Relaxed point defects in Sc6Ti3C7 (P-31m)

Each is one defect in a periodic cell, named by the atoms that it adds and removes. Nearby atoms may have rearranged, and its site needn't be the most stable one. Unless it was free, the lattice is the bulk crystal's, which may come from another functional.

O in place of one C atom (C20OSc18Ti9, net moment 5.8 μB), relaxed in r2SCAN:
48
Lattice="8.3528 4.8225 0 -8.3528 4.8225 0 2.7843 4.8225 8.0223" pbc="T T T"
O 0 0 0
C -2.784 4.822 0
C 2.784 4.822 0
Sc 1.904 3.298 1.533
Sc -1.013 4.822 1.523
Sc 4.545 4.822 1.533
Sc 1.904 6.347 1.533
Sc -3.67 6.357 1.523
Sc 7.459 6.371 1.527
Sc -0.894 8.096 1.527
Sc 4.683 8.111 1.523
Sc 1.788 9.645 1.527
C 0.928 8.038 2.725
C -1.855 9.645 2.725
C 0.928 11.252 2.725
C 0.917 4.822 2.781
C -1.847 6.447 2.765
C 3.718 6.44 2.781
C -4.635 8.028 2.781
C 6.506 8.021 2.765
C 3.693 9.645 2.765
Ti -0.014 3.223 4.011
Ti -2.784 4.822 4.011
Ti 2.784 4.822 4.026
Ti -5.554 6.422 4.011
Ti -0.014 6.422 4.011
Ti 5.569 6.447 4.011
Ti -2.784 8.021 4.011
Ti 2.799 8.046 4.011
Ti 0 9.645 3.996
C 7.419 6.44 5.241
C -0.934 8.028 5.241
C 1.868 9.645 5.241
C 1.857 3.216 5.297
C -0.909 4.822 5.257
C 4.64 4.822 5.297
C -3.722 6.447 5.257
C 1.857 6.429 5.297
C 4.631 8.021 5.257
Sc 0.996 4.822 6.495
Sc -1.898 6.357 6.499
Sc 3.678 6.371 6.495
Sc -4.674 8.096 6.495
Sc 0.88 8.12 6.49
Sc 6.454 8.111 6.499
Sc -1.761 9.645 6.49
Sc 3.797 9.645 6.499
Sc 0.88 11.17 6.49
